Orthorhombic Ra3SrO4 from first principles

Ra3SrO4 was derived from Ra3SrS4 (Cmmm; itself a constructed crystal) by replacing S by O.

Structure relaxed by r2SCAN in our DFT code. Also run on that structure: the hybrid HSE06 (our DFT code). Relaxed separately: PBEsol (our DFT code) and the machine-learned potential PET-MAD-S 1.6.

Computing times, on virtual CPUs of a shared AMD EPYC server
Method | k-points | One run
r2SCAN (our DFT code) | 4×4×7 | 44 s on 1 CPU
PBEsol (our DFT code) | 4×4×7 | 41 s on 1 CPU
TASK (VASP) | 4×4×7 | not given
mBJ (VASP) | 4×4×7 | not given
DD-RSH-CAM (VASP) | 2×2×4 | not given
HSE06 (our DFT code) | 2×2×4 | 40 s on 1 CPU
HSE06+BSE (VASP) | 4×4×7 | not given
PET-MAD-S 1.6 | n/a | under 1 s on 1 CPU
One run is the wall time to compute the 8-atom cell from scratch, at fixed geometry with those k-points, plus any analysis of its bands, orbitals and charges, which differs between methods. One run of DD-RSH-CAM (VASP) leaves out the run for its permittivity. The time of a method with +BSE in its name includes its semilocal bands and screening, but not the run whose gap it borrows.

Spin-orbit coupling is left out of the properties listed below, though the crystal holds Ra.

Band gap (eV): r2SCAN gives 2.19, HSE06 gives 3.08, PBEsol gives 1.64
Formation energy (eV/atom): r2SCAN gives −2.592, PBEsol gives −2.426
Volume per atom (Å³): r2SCAN gives 21.91, PBEsol gives 21.31, PET-MAD-S 1.6 gives 21.81
Bulk modulus (GPa): PBEsol gives 73, PET-MAD-S 1.6 gives 72
Harmonic-mean electron mass (m_e): r2SCAN gives 0.515, PBEsol gives 0.507
Harmonic-mean hole mass (m_e): r2SCAN gives 0.89, PBEsol gives 0.85
Mean electronic permittivity: r2SCAN gives 3.88, PBEsol gives 4.32

In r2SCAN the gap is direct; the valence edge is mainly O p; the conduction edge is mainly Ra d. The hybrid DD-RSH-CAM in the program VASP disagrees on the band gap, giving 4.38 eV. Excitons were added by the Bethe-Salpeter equation (HSE06+BSE, in VASP), on r2SCAN bands moved rigidly to the gap of HSE06. The equation's k-mesh and limited bands can put its refractive index 5% off, or 10% near the absorption edge. HSE06's gap is often 1 to 3 eV too narrow in a wide-gap crystal, and about 1 eV in a thin film, which puts the excitons too low by as much, and an index up to 15% too high. In HSE06+BSE, the mean refractive index at 589 nm is 2.10.

At 0 K, r2SCAN finds it unstable, with imaginary vibration at the zone centre (down to 64i cm⁻¹).

Orthorhombic, Cmmm (No. 65), with a = 7.930 Å, b = 11.185 Å, c = 3.953 Å
O 4h (0.264, 0, 1/2), 4i (0, 0.2592, 0)
Sr 2b (0, 1/2, 0)
Ra 2a (0, 0, 0), 4f (1/4, 1/4, 1/2)

Ra has 6 O at 2.80 to 2.90 Å; Sr has 6 O at 2.69 to 2.72 Å.